Relaxed structures from a DFT study of CN on Se's site in free-standing monolayer 2H-WSe2

They can include metastable forms and reference structures, such as a clean host or a free molecule. Learned potentials proposed many of the starting structures, and made any amorphous part.

A slab (CNSe71W36, charge -1, net moment 2 μB), relaxed in HSE06:
109
Lattice="19.7233 0 0 -9.8616 17.0809 0 0 0 19" pbc="T T F"
Se 0.001 1.897 7.387
Se 3.294 1.895 7.5
Se 6.574 1.897 7.544
Se 13.149 1.897 7.542
Se 16.43 1.894 7.498
Se 4.931 4.744 7.538
Se 14.792 4.745 7.535
Se -1.644 4.752 7.498
Se 1.645 4.751 7.499
Se -3.287 7.592 7.542
Se 0 7.599 7.53
Se 3.288 7.591 7.543
Se -1.644 10.44 7.549
Se 1.644 10.44 7.549
Se -6.574 13.285 7.544
Se 3.286 13.283 7.549
Se 6.575 13.285 7.543
Se 9.862 13.285 7.537
Se -8.212 16.128 7.5
Se -4.924 16.128 7.532
Se 1.641 16.131 7.549
Se 4.925 16.128 7.53
Se 8.213 16.128 7.499
Se 9.861 1.898 7.554
Se 8.218 4.744 7.555
Se 11.505 4.744 7.554
Se 6.574 7.592 7.555
Se 9.862 7.591 7.559
Se 13.149 7.592 7.554
Se -4.931 10.438 7.554
Se 4.932 10.438 7.554
Se 8.218 10.438 7.555
Se 11.506 10.439 7.555
Se -3.286 13.284 7.55
Se 0 13.285 7.552
Se -1.642 16.131 7.55
W 0 0.062 9.117
W -1.59 2.816 9.116
W 1.59 2.816 9.118
W 3.278 0.005 9.171
W 6.569 -0.001 9.204
W 9.862 -0.001 9.212
W 13.155 -0.001 9.201
W 16.445 0.005 9.169
W 4.913 2.843 9.189
W 8.213 2.844 9.212
W 11.511 2.844 9.211
W 14.811 2.843 9.186
W -3.275 5.679 9.186
W 0 5.683 9.169
W 3.275 5.679 9.188
W 6.569 5.69 9.21
W 9.862 5.692 9.217
W 13.155 5.69 9.208
W -4.926 8.537 9.211
W -1.64 8.536 9.202
W 1.641 8.536 9.202
W 4.926 8.537 9.212
W 8.217 8.541 9.217
W 11.507 8.541 9.217
W -6.575 11.393 9.212
W -3.287 11.387 9.212
W 0 11.386 9.211
W 3.287 11.387 9.212
W 6.575 11.393 9.212
W 9.862 11.394 9.21
W -4.933 14.239 9.204
W -1.644 14.234 9.212
W 1.645 14.234 9.211
W 4.934 14.239 9.202
W -8.224 14.252 9.189
W 8.224 14.251 9.188
C -0.001 1.899 10.359
Se 3.215 1.903 10.823
Se 16.507 1.903 10.821
Se -1.612 4.68 10.821
Se 1.611 4.681 10.822
Se -8.258 16.192 10.823
Se 8.257 16.192 10.822
Se 6.549 1.898 10.862
Se 9.862 1.898 10.872
Se 13.175 1.898 10.86
Se 4.909 4.732 10.857
Se 8.211 4.741 10.874
Se 11.513 4.741 10.872
Se 14.815 4.732 10.855
Se -3.275 7.569 10.86
Se 0 7.564 10.852
Se 3.275 7.569 10.862
Se 6.568 7.587 10.874
Se 9.862 7.591 10.877
Se 13.156 7.586 10.872
Se -4.93 10.438 10.872
Se -1.642 10.43 10.869
Se 1.643 10.43 10.869
Se 4.931 10.438 10.872
Se 8.219 10.446 10.874
Se 11.505 10.446 10.874
Se -6.587 13.306 10.862
Se -3.293 13.289 10.87
Se 0.001 13.285 10.872
Se 3.294 13.29 10.869
Se 6.588 13.307 10.861
Se 9.862 13.31 10.857
Se -4.954 16.146 10.854
Se -1.65 16.135 10.87
Se 1.652 16.135 10.869
Se 4.955 16.146 10.851
N -0.002 1.899 11.613

A slab (CNSe71W36, charge -1), relaxed in HSE06:
109
Lattice="19.7233 0 0 -9.8616 17.0809 0 0 0 19" pbc="T T F"
Se -0.018 1.909 7.521
Se 3.306 1.892 7.589
Se 6.581 1.896 7.641
Se 4.928 4.748 7.643
Se 1.639 4.762 7.6
Se -6.57 13.281 7.641
Se 9.857 13.286 7.643
Se -8.205 16.119 7.59
Se -4.922 16.126 7.633
Se 8.201 16.127 7.6
Se 9.863 1.897 7.662
Se 13.146 1.894 7.656
Se 16.451 1.909 7.658
Se -1.646 4.725 7.659
Se 8.219 4.745 7.659
Se 11.508 4.744 7.664
Se 14.804 4.738 7.663
Se -3.285 7.596 7.656
Se -0.003 7.595 7.652
Se 3.286 7.59 7.657
Se 6.573 7.594 7.662
Se 9.861 7.592 7.666
Se 13.151 7.59 7.664
Se -4.93 10.437 7.662
Se -1.641 10.439 7.662
Se 1.645 10.438 7.662
Se 4.932 10.438 7.667
Se 8.215 10.439 7.662
Se 11.505 10.438 7.66
Se -3.281 13.281 7.654
Se 0.003 13.283 7.662
Se 3.288 13.283 7.662
Se 6.575 13.287 7.657
Se -1.637 16.128 7.653
Se 1.644 16.129 7.661
Se 4.926 16.132 7.652
W -0.013 0.038 9.206
W 1.606 2.838 9.206
W 3.275 0.007 9.261
W 6.574 -0.001 9.303
W 13.149 0.001 9.319
W 16.455 -0.001 9.298
W -1.582 2.811 9.321
W 4.921 2.84 9.285
W 8.212 2.844 9.316
W 11.509 2.844 9.323
W 14.792 2.829 9.314
W -3.272 5.703 9.315
W 0.01 5.678 9.298
W 3.268 5.675 9.3
W 6.569 5.691 9.315
W 9.861 5.692 9.324
W 13.154 5.69 9.322
W -4.927 8.539 9.323
W -1.644 8.54 9.319
W 1.642 8.536 9.317
W 4.927 8.535 9.323
W 8.216 8.542 9.325
W 11.507 8.542 9.324
W -6.575 11.394 9.316
W -3.285 11.389 9.321
W 0.002 11.386 9.324
W 3.287 11.387 9.325
W 6.577 11.393 9.323
W 9.861 11.393 9.315
W -8.217 14.246 9.285
W -4.93 14.235 9.303
W -1.643 14.234 9.319
W 1.646 14.233 9.324
W 4.934 14.237 9.317
W 8.225 14.261 9.3
W -0.001 17.078 9.321
C 0.079 1.855 10.461
Se 3.222 1.907 10.915
Se 1.612 4.666 10.946
Se -4.958 16.148 10.946
Se -8.259 16.185 10.914
Se 8.27 16.199 10.947
Se 6.55 1.895 10.965
Se 9.856 1.897 10.979
Se 13.154 1.892 10.985
Se 16.46 1.886 10.959
Se -1.621 4.729 10.96
Se 4.912 4.726 10.959
Se 8.209 4.74 10.979
Se 11.509 4.742 10.983
Se 14.811 4.734 10.974
Se -3.28 7.59 10.986
Se 0.003 7.57 10.971
Se 3.276 7.564 10.974
Se 6.569 7.585 10.982
Se 9.861 7.592 10.984
Se 13.153 7.589 10.983
Se -4.933 10.443 10.98
Se -1.643 10.437 10.983
Se 1.644 10.431 10.983
Se 4.933 10.437 10.983
Se 8.221 10.446 10.983
Se 11.504 10.448 10.979
Se -6.585 13.308 10.965
Se -3.294 13.292 10.977
Se -0.001 13.286 10.983
Se 3.294 13.288 10.983
Se 6.592 13.308 10.974
Se 9.869 13.311 10.959
Se -1.653 16.134 10.977
Se 1.645 16.132 10.983
Se 4.951 16.14 10.97
N -0.53 2.206 11.479

A slab (CNSe71W36, charge -1), relaxed in HSE06:
109
Lattice="19.7233 0 0 -9.8616 17.0809 0 0 0 19" pbc="T T F"
Se 0.002 1.898 7.386
Se 3.294 1.895 7.488
Se 6.575 1.897 7.533
Se 9.862 1.898 7.544
Se 13.15 1.897 7.533
Se 16.432 1.896 7.49
Se -1.646 4.749 7.492
Se 4.931 4.744 7.526
Se 8.219 4.744 7.544
Se 11.506 4.744 7.545
Se 14.793 4.744 7.528
Se 1.645 4.752 7.488
Se -3.287 7.591 7.535
Se -0.001 7.597 7.523
Se 3.287 7.592 7.532
Se 6.574 7.592 7.544
Se 9.862 7.591 7.548
Se 13.15 7.592 7.545
Se -4.931 10.438 7.546
Se -1.644 10.44 7.541
Se 1.644 10.44 7.54
Se 4.931 10.438 7.544
Se 8.218 10.438 7.545
Se 11.506 10.438 7.545
Se -6.575 13.285 7.535
Se -3.286 13.283 7.541
Se 0 13.285 7.543
Se 3.286 13.284 7.54
Se 6.574 13.285 7.533
Se 9.862 13.285 7.528
Se -8.215 16.128 7.492
Se -4.926 16.128 7.523
Se -1.642 16.131 7.54
Se 1.642 16.131 7.54
Se 4.926 16.129 7.522
Se 8.215 16.129 7.49
W 0.002 0.059 9.113
W -1.591 2.817 9.113
W 1.598 2.819 9.105
W 3.274 0.005 9.162
W 6.569 0 9.193
W 9.862 -0.001 9.203
W 13.155 0 9.193
W 16.447 0.007 9.16
W 4.914 2.842 9.178
W 8.213 2.844 9.202
W 11.511 2.844 9.202
W 14.81 2.843 9.179
W -3.275 5.679 9.181
W -0.002 5.679 9.161
W 3.275 5.681 9.177
W 6.569 5.69 9.199
W 9.862 5.692 9.207
W 13.155 5.69 9.2
W -4.926 8.536 9.204
W -1.641 8.536 9.194
W 1.641 8.535 9.193
W 4.926 8.537 9.201
W 8.217 8.541 9.207
W 11.507 8.541 9.207
W -6.575 11.393 9.203
W -3.287 11.387 9.204
W 0 11.386 9.203
W 3.287 11.387 9.203
W 6.575 11.393 9.202
W 9.862 11.394 9.2
W -4.933 14.238 9.194
W -1.645 14.234 9.203
W 1.645 14.234 9.202
W 4.934 14.239 9.193
W -8.224 14.252 9.181
W 8.223 14.251 9.179
C -0.029 1.885 10.379
Se 3.219 1.902 10.814
Se 16.506 1.903 10.815
Se -1.613 4.682 10.818
Se 1.614 4.682 10.813
Se 4.909 4.732 10.845
Se 14.813 4.731 10.848
Se 0 7.562 10.843
Se 9.861 13.309 10.848
Se -4.955 16.146 10.843
Se 4.956 16.146 10.842
Se -8.256 16.19 10.818
Se 8.258 16.189 10.814
Se 6.55 1.898 10.852
Se 9.862 1.898 10.862
Se 13.174 1.898 10.852
Se 8.21 4.741 10.863
Se 11.512 4.741 10.863
Se -3.275 7.569 10.854
Se 3.276 7.57 10.852
Se 6.568 7.586 10.863
Se 9.861 7.591 10.867
Se 13.155 7.586 10.864
Se -4.931 10.438 10.864
Se -1.642 10.43 10.861
Se 1.643 10.43 10.86
Se 4.931 10.438 10.862
Se 8.218 10.446 10.863
Se 11.504 10.446 10.864
Se -6.587 13.306 10.854
Se -3.293 13.29 10.861
Se 0 13.285 10.863
Se 3.294 13.29 10.86
Se 6.587 13.306 10.852
Se -1.651 16.135 10.86
Se 1.651 16.135 10.86
N 0.035 1.911 11.614

A slab (CNSe71W36, charge -2, net moment 1 μB), relaxed in r2SCAN+rVV10:
109
Lattice="19.7951 0 0 -9.8975 17.143 0 0 0 19" pbc="T T F"
Se 0.054 1.874 7.547
Se 3.358 1.881 7.649
Se -8.198 16.153 7.649
Se 6.625 1.894 7.697
Se 9.907 1.901 7.725
Se 13.186 1.895 7.703
Se 1.624 4.76 7.695
Se 4.941 4.759 7.713
Se 8.239 4.762 7.723
Se 11.526 4.764 7.73
Se 14.801 4.789 7.724
Se -3.295 7.635 7.702
Se -0.013 7.582 7.741
Se 3.287 7.604 7.741
Se 6.586 7.623 7.734
Se 9.886 7.626 7.729
Se 13.185 7.637 7.73
Se -4.94 10.47 7.725
Se -1.634 10.459 7.739
Se 1.656 10.461 7.742
Se 4.948 10.477 7.742
Se 8.239 10.486 7.734
Se 11.543 10.485 7.722
Se -6.575 13.317 7.697
Se -3.27 13.315 7.713
Se 0.023 13.321 7.73
Se 3.316 13.337 7.742
Se 9.897 13.343 7.713
Se 6.606 13.353 7.741
Se -4.9 16.163 7.678
Se -1.619 16.176 7.713
Se 1.673 16.187 7.739
Se 4.975 16.221 7.742
Se 8.238 16.215 7.695
Se 16.542 2 7.835
Se -1.708 4.676 7.835
W 0.079 0.027 9.287
W 1.666 2.776 9.287
W -6.558 17.12 9.319
W 13.211 0.017 9.403
W 16.516 0.025 9.408
W 4.967 2.833 9.353
W 8.245 2.849 9.379
W 11.555 2.844 9.391
W 14.728 2.915 9.404
W -0.011 5.685 9.408
W 3.276 5.675 9.381
W 6.587 5.708 9.385
W 9.878 5.72 9.39
W 13.17 5.73 9.392
W 16.387 5.789 9.404
W -4.932 8.573 9.391
W -1.656 8.552 9.403
W 1.638 8.552 9.403
W 4.938 8.566 9.402
W 8.241 8.576 9.395
W 11.534 8.587 9.39
W -6.592 11.436 9.379
W -3.289 11.424 9.388
W 0.011 11.423 9.4
W 3.304 11.426 9.405
W 6.598 11.441 9.402
W 9.898 11.443 9.385
W -8.218 14.283 9.353
W -4.927 14.275 9.362
W -1.631 14.276 9.384
W 1.661 14.281 9.4
W 4.961 14.307 9.404
W 8.271 14.327 9.381
W -3.278 17.131 9.362
W 0.01 17.138 9.388
W -1.38 2.703 9.497
C 0.24 1.767 10.471
Se 3.29 1.871 10.99
Se 6.597 1.887 11.034
Se 9.894 1.903 11.048
Se 16.478 1.98 11.023
Se 1.622 4.65 11.026
Se -1.723 4.741 11.023
Se 4.934 4.729 11.034
Se 8.233 4.753 11.048
Se -4.949 10.481 11.047
Se 11.548 10.495 11.048
Se -6.583 13.344 11.034
Se -3.29 13.331 11.043
Se 9.919 13.364 11.034
Se -8.222 16.216 10.99
Se -4.937 16.184 11.015
Se -1.643 16.184 11.043
Se 8.332 16.272 11.026
Se 13.172 1.901 11.095
Se 11.522 4.765 11.053
Se 14.792 4.794 11.074
Se -3.308 7.644 11.095
Se -0.008 7.582 11.07
Se 3.285 7.578 11.054
Se 6.59 7.61 11.056
Se 9.89 7.624 11.055
Se 13.182 7.64 11.053
Se -1.645 10.468 11.056
Se 1.652 10.462 11.066
Se 4.952 10.475 11.066
Se 8.252 10.489 11.056
Se 0.008 13.329 11.061
Se 3.314 13.34 11.066
Se 6.627 13.367 11.054
Se 1.66 16.192 11.057
Se 4.977 16.217 11.07
N -0.473 2.178 11.453

A slab (CNSe71W36, charge -2, net moment 1 μB), relaxed in r2SCAN+rVV10:
109
Lattice="19.7951 0 0 -9.8975 17.143 0 0 0 19" pbc="T T F"
Se 0.001 1.961 7.548
Se -1.657 4.819 7.649
Se 1.659 4.819 7.649
Se 3.285 1.878 7.695
Se 6.58 1.896 7.743
Se 9.899 1.898 7.744
Se 13.217 1.896 7.743
Se 16.512 1.878 7.696
Se 8.246 4.744 7.736
Se 11.551 4.744 7.736
Se 4.943 4.751 7.714
Se 14.854 4.751 7.715
Se -3.301 7.642 7.698
Se 3.303 7.642 7.698
Se 6.595 7.606 7.724
Se 9.899 7.6 7.731
Se 13.202 7.605 7.724
Se 0.001 7.67 7.679
Se -4.949 10.481 7.726
Se -1.651 10.505 7.714
Se 1.653 10.505 7.714
Se 4.951 10.481 7.726
Se 8.24 10.451 7.732
Se 11.557 10.451 7.732
Se -6.583 13.324 7.704
Se -3.306 13.35 7.741
Se 3.308 13.35 7.741
Se 6.584 13.324 7.704
Se 9.899 13.275 7.726
Se 0.001 13.354 7.731
Se -4.987 16.192 7.743
Se -1.659 16.198 7.744
Se 1.661 16.198 7.744
Se 4.989 16.192 7.743
Se -8.351 16.177 7.836
Se 8.353 16.177 7.836
W -1.586 2.906 9.287
W 1.588 2.906 9.287
W 0.001 5.755 9.32
W 3.269 0 9.409
W 9.898 0 9.407
W 16.528 -0.001 9.409
W 8.239 2.845 9.404
W 11.558 2.845 9.404
W 4.903 2.851 9.382
W 14.894 2.851 9.382
W -3.286 5.736 9.354
W 3.288 5.736 9.354
W 6.587 5.702 9.387
W 9.899 5.7 9.397
W 13.21 5.702 9.387
W 8.243 8.546 9.392
W 11.554 8.546 9.392
W -4.939 8.568 9.381
W -1.648 8.59 9.363
W 1.65 8.59 9.363
W 4.941 8.568 9.38
W -6.589 11.436 9.393
W -3.298 11.434 9.389
W 0.001 11.444 9.386
W 3.3 11.434 9.389
W 6.591 11.436 9.392
W 9.898 11.392 9.394
W 8.239 14.148 9.405
W 11.557 14.149 9.406
W -4.969 14.284 9.405
W -1.649 14.292 9.402
W 1.651 14.292 9.402
W 4.971 14.284 9.404
W -3.322 17.137 9.405
W 3.324 17.137 9.405
W 0.001 0.306 9.499
C 0.002 2.176 10.47
Se 3.188 1.932 11.027
Se 16.609 1.931 11.027
Se -1.614 4.765 10.991
Se 1.616 4.765 10.991
Se 4.913 4.76 11.035
Se 14.884 4.76 11.035
Se -3.282 7.621 11.035
Se 0.001 7.627 11.015
Se 3.284 7.621 11.035
Se 6.583 7.605 11.049
Se 13.214 7.605 11.049
Se -4.944 10.468 11.049
Se -1.646 10.479 11.044
Se 1.648 10.479 11.044
Se 4.946 10.468 11.049
Se -8.303 16.132 11.024
Se 8.304 16.131 11.024
Se 6.556 1.907 11.056
Se 9.898 1.902 11.068
Se 13.241 1.907 11.056
Se 8.236 4.754 11.058
Se 11.561 4.754 11.058
Se 9.898 7.604 11.057
Se 8.239 10.447 11.055
Se 11.558 10.447 11.055
Se -6.581 13.308 11.097
Se -3.304 13.336 11.058
Se 0.001 13.337 11.062
Se 3.305 13.336 11.058
Se 6.583 13.308 11.097
Se 9.898 13.265 11.076
Se -4.985 16.196 11.071
Se -1.661 16.194 11.068
Se 1.663 16.194 11.068
Se 4.987 16.196 11.071
N 0 1.353 11.452

A slab (CNSe71W36, charge -2, net moment 1 μB), relaxed in r2SCAN+rVV10:
109
Lattice="19.7951 0 0 -9.8975 17.143 0 0 0 19" pbc="T T F"
Se 0.001 1.904 7.375
Se 3.308 1.901 7.495
Se 6.599 1.902 7.54
Se 13.198 1.902 7.539
Se 16.49 1.905 7.497
Se -1.655 4.763 7.501
Se 1.654 4.761 7.505
Se 4.947 4.758 7.543
Se 14.847 4.76 7.54
Se -3.297 7.618 7.539
Se 0.002 7.623 7.538
Se 3.299 7.619 7.538
Se -6.596 13.332 7.539
Se 6.598 13.332 7.538
Se 9.899 13.337 7.545
Se -8.241 16.186 7.498
Se -4.943 16.185 7.536
Se 4.946 16.185 7.537
Se 8.247 16.187 7.503
Se 9.9 1.906 7.562
Se 8.25 4.761 7.56
Se 11.548 4.761 7.558
Se 6.596 7.62 7.56
Se 9.899 7.617 7.558
Se 13.199 7.619 7.557
Se -4.948 10.472 7.561
Se -1.648 10.476 7.555
Se 1.65 10.477 7.553
Se 4.949 10.474 7.56
Se 8.245 10.476 7.562
Se 11.55 10.474 7.562
Se -3.297 13.331 7.555
Se 0.001 13.331 7.553
Se 3.298 13.331 7.553
Se -1.648 16.188 7.556
Se 1.65 16.187 7.556
W 0.009 0.075 9.12
W -1.591 2.815 9.118
W 1.594 2.806 9.119
W 3.287 0.011 9.172
W 6.592 0.006 9.208
W 13.205 0.007 9.208
W 16.509 0.015 9.172
W 4.934 2.841 9.192
W 14.86 2.846 9.192
W 8.233 2.85 9.217
W 11.565 2.853 9.217
W -3.287 5.708 9.192
W -0.003 5.693 9.173
W 3.286 5.71 9.192
W 6.592 5.711 9.215
W 9.901 5.717 9.223
W 13.202 5.711 9.214
W -4.936 8.558 9.217
W -1.654 8.562 9.208
W 1.658 8.564 9.208
W 4.935 8.563 9.218
W 8.252 8.566 9.223
W 11.546 8.563 9.223
W -6.596 11.444 9.218
W -3.296 11.428 9.219
W 0.003 11.431 9.218
W 3.298 11.429 9.219
W 6.595 11.444 9.218
W 9.898 11.437 9.215
W -8.239 14.305 9.192
W -4.958 14.284 9.208
W -1.644 14.28 9.218
W 1.648 14.279 9.218
W 4.959 14.281 9.208
W 8.242 14.302 9.191
W 0.001 17.141 9.218
C 0.005 1.896 10.37
Se 3.227 1.907 10.834
Se 16.57 1.911 10.832
Se -1.62 4.689 10.826
Se 1.619 4.687 10.822
Se -8.288 16.253 10.83
Se 8.294 16.255 10.824
Se 6.572 1.903 10.875
Se 9.9 1.906 10.875
Se 13.225 1.903 10.875
Se 4.924 4.745 10.859
Se 14.87 4.747 10.861
Se 8.242 4.758 10.879
Se 11.556 4.758 10.881
Se -3.284 7.594 10.876
Se 0.002 7.586 10.854
Se 3.286 7.595 10.877
Se 6.59 7.614 10.879
Se 9.899 7.617 10.89
Se 13.205 7.613 10.881
Se -4.948 10.472 10.877
Se -1.646 10.466 10.877
Se 1.649 10.466 10.879
Se 4.948 10.474 10.879
Se 8.247 10.484 10.877
Se 11.548 10.483 10.877
Se -3.306 13.338 10.877
Se 0.001 13.331 10.885
Se 3.307 13.338 10.879
Se -6.61 13.355 10.876
Se 6.612 13.355 10.877
Se 9.899 13.364 10.857
Se -4.975 16.204 10.856
Se -1.658 16.193 10.875
Se 1.66 16.192 10.875
Se 4.977 16.204 10.855
N 0.004 1.901 11.625

A slab (CNSe71W36, charge -2, net moment 3 μB), relaxed in r2SCAN+rVV10:
109
Lattice="19.7951 0 0 -9.8975 17.143 0 0 0 19" pbc="T T F"
Se 0.002 1.904 7.383
Se 3.305 1.903 7.501
Se 6.599 1.904 7.548
Se 13.199 1.904 7.546
Se 16.493 1.902 7.5
Se -1.649 4.767 7.5
Se 1.653 4.766 7.501
Se 4.95 4.761 7.542
Se 14.85 4.76 7.541
Se -3.297 7.618 7.546
Se 0.003 7.624 7.536
Se 3.301 7.618 7.546
Se -6.597 13.334 7.548
Se 6.6 13.333 7.546
Se 9.899 13.333 7.542
Se -8.244 16.187 7.501
Se -4.942 16.187 7.534
Se 4.947 16.187 7.536
Se 8.246 16.187 7.501
Se 9.9 1.904 7.561
Se 8.25 4.76 7.559
Se 11.549 4.761 7.56
Se 6.599 7.619 7.561
Se 9.9 7.618 7.563
Se 13.199 7.619 7.56
Se -4.947 10.475 7.561
Se -1.648 10.477 7.554
Se 1.651 10.477 7.556
Se 4.952 10.475 7.559
Se 8.249 10.477 7.561
Se 11.55 10.476 7.559
Se -3.297 13.332 7.556
Se 0.002 13.333 7.557
Se 3.3 13.332 7.556
Se -1.646 16.191 7.556
Se 1.65 16.189 7.554
W 0.001 0.067 9.121
W -1.59 2.823 9.119
W 1.592 2.823 9.12
W 3.289 0.006 9.173
W 6.591 0 9.208
W 13.204 0.001 9.208
W 16.513 0.008 9.173
W 14.869 2.85 9.192
W 4.93 2.851 9.193
W 8.242 2.854 9.218
W 11.558 2.854 9.218
W -3.281 5.7 9.192
W 0.002 5.697 9.173
W 3.285 5.7 9.193
W 6.595 5.708 9.215
W 9.898 5.713 9.223
W 13.207 5.709 9.215
W -4.94 8.564 9.218
W -1.646 8.565 9.208
W 1.651 8.563 9.208
W 4.943 8.568 9.218
W 8.25 8.571 9.223
W 11.549 8.572 9.223
W -6.599 11.436 9.218
W -3.295 11.428 9.219
W 0 11.427 9.218
W 3.303 11.427 9.219
W 6.599 11.436 9.218
W 9.902 11.436 9.216
W -8.252 14.306 9.193
W -4.952 14.293 9.208
W -1.648 14.285 9.218
W 1.651 14.287 9.218
W 4.957 14.289 9.208
W 8.254 14.306 9.193
W 0.004 17.141 9.219
C 0.002 1.903 10.361
Se 3.225 1.91 10.828
Se 16.573 1.909 10.828
Se -1.615 4.694 10.828
Se 1.618 4.693 10.829
Se -8.289 16.253 10.828
Se 8.292 16.253 10.829
Se 6.573 1.904 10.868
Se 9.9 1.904 10.878
Se 13.226 1.905 10.869
Se 4.928 4.747 10.862
Se 14.874 4.747 10.861
Se 8.242 4.758 10.881
Se 11.557 4.758 10.879
Se -3.284 7.594 10.869
Se 0.003 7.587 10.857
Se 3.288 7.595 10.87
Se 6.592 7.613 10.879
Se 9.9 7.618 10.885
Se 13.205 7.613 10.88
Se -4.946 10.475 10.878
Se -1.647 10.466 10.877
Se 1.65 10.466 10.875
Se 4.951 10.475 10.88
Se 8.25 10.485 10.879
Se 11.548 10.484 10.881
Se -3.306 13.338 10.876
Se 0.002 13.333 10.88
Se 3.308 13.339 10.876
Se -6.611 13.357 10.868
Se 6.614 13.356 10.87
Se 9.9 13.36 10.862
Se -4.974 16.206 10.859
Se -1.656 16.195 10.876
Se 1.66 16.193 10.877
Se 4.979 16.205 10.857
N 0 1.907 11.617

A slab (CNSe71W36, charge -2, net moment 1 μB), relaxed in HSE06:
109
Lattice="19.7233 0 0 -9.8616 17.0809 0 0 0 19" pbc="T T F"
Se -0.001 1.899 7.382
Se 3.294 1.894 7.498
Se 6.575 1.897 7.54
Se 13.15 1.897 7.539
Se 16.431 1.897 7.498
Se -1.646 4.749 7.499
Se 1.645 4.747 7.503
Se 4.93 4.742 7.54
Se 14.794 4.743 7.539
Se -3.286 7.59 7.539
Se 0.002 7.597 7.534
Se 3.287 7.591 7.538
Se -6.574 13.285 7.54
Se 6.575 13.285 7.538
Se 9.863 13.287 7.54
Se -8.212 16.128 7.499
Se -4.924 16.127 7.534
Se 4.926 16.127 7.534
Se 8.216 16.13 7.503
Se 9.864 1.899 7.558
Se 8.22 4.744 7.558
Se 11.505 4.743 7.555
Se 6.573 7.593 7.558
Se 9.863 7.591 7.556
Se 13.15 7.592 7.555
Se -4.931 10.435 7.558
Se -1.642 10.44 7.553
Se 1.644 10.439 7.552
Se 4.931 10.437 7.556
Se 8.216 10.439 7.558
Se 11.507 10.437 7.558
Se -3.286 13.284 7.553
Se 0.001 13.284 7.551
Se 3.286 13.284 7.552
Se -1.642 16.131 7.553
Se 1.643 16.13 7.553
W 0.006 0.072 9.117
W -1.586 2.812 9.116
W 1.586 2.804 9.117
W 3.277 0.007 9.168
W 6.568 0.006 9.201
W 9.863 -0.001 9.212
W 13.156 0.006 9.201
W 16.446 0.011 9.168
W 4.915 2.836 9.186
W 8.207 2.841 9.211
W 11.52 2.843 9.211
W 14.807 2.839 9.186
W -3.274 5.685 9.186
W -0.004 5.679 9.168
W 3.275 5.687 9.186
W 6.568 5.69 9.208
W 9.865 5.697 9.216
W 13.154 5.691 9.208
W -4.92 8.529 9.211
W -1.646 8.531 9.201
W 1.65 8.532 9.201
W 4.919 8.534 9.211
W 8.222 8.537 9.216
W 11.504 8.535 9.216
W -6.574 11.4 9.211
W -3.286 11.387 9.212
W 0.002 11.39 9.211
W 3.287 11.387 9.212
W 6.573 11.4 9.211
W 9.862 11.395 9.208
W -4.939 14.235 9.201
W -1.639 14.231 9.211
W 1.642 14.23 9.211
W 4.94 14.232 9.201
W 8.217 14.248 9.186
W -8.216 14.252 9.186
C 0.003 1.895 10.365
Se 3.216 1.902 10.821
Se 16.508 1.904 10.82
Se -1.613 4.679 10.819
Se 1.612 4.676 10.815
Se 0.002 7.562 10.846
Se 9.863 13.313 10.85
Se -4.955 16.145 10.847
Se 4.957 16.145 10.846
Se -8.257 16.192 10.82
Se 8.261 16.193 10.815
Se 6.549 1.898 10.862
Se 9.864 1.899 10.866
Se 13.176 1.898 10.863
Se 4.908 4.73 10.85
Se 8.212 4.742 10.868
Se 11.513 4.741 10.869
Se 14.816 4.731 10.851
Se -3.274 7.567 10.863
Se 3.275 7.568 10.864
Se 6.567 7.587 10.868
Se 9.863 7.591 10.877
Se 13.156 7.586 10.87
Se -4.931 10.435 10.866
Se -1.641 10.429 10.865
Se 1.643 10.429 10.866
Se 4.931 10.437 10.868
Se 8.218 10.447 10.867
Se 11.505 10.445 10.867
Se -6.588 13.307 10.862
Se -3.294 13.29 10.865
Se 0.001 13.284 10.873
Se 3.295 13.29 10.866
Se 6.589 13.307 10.863
Se -1.651 16.135 10.865
Se 1.653 16.134 10.865
N -0.002 1.9 11.618
